Relaxed surfaces of NiInAu6Cu (P1)

Miller indices refer to the conventional cell with roughly a = 5.0 Å, b = 5.0 Å, c = 7.1 Å, alpha = 96.7°, beta = 76.6°, gamma = 120.0°. A slab's termination, or an adsorbate's site, needn't be the most stable one. Unless it was free, the lattice is the bulk crystal's, which may come from another functional.

A (001) slab (12 Au, 2 Cu, 2 In and 2 Ni atoms), relaxed in r2SCAN with the first 9 atoms held:
18
Lattice="4.844 0 0 -2.414 4.3769 0 0 0 26.0095" pbc="T T F"
In 0.065 2.876 5.716
Au 2.463 1.321 5.909
Ni -2.249 4.36 6.164
Au -0.65 1.47 8.186
Au 1.753 2.997 8.188
Cu 1.7 0.02 8.255
Au 0.102 0.035 10.593
Au 2.474 1.457 10.58
Au 0.044 2.979 10.577
Ni 1.772 0.032 12.92
In 1.727 2.988 12.935
Au -0.703 1.415 12.985
Au 1.166 1.474 15.17
Au -1.251 3.07 15.163
Cu 3.503 0.108 15.279
Au 1.86 3.033 17.535
Au 1.88 0.093 17.608
Au -0.565 1.531 17.557
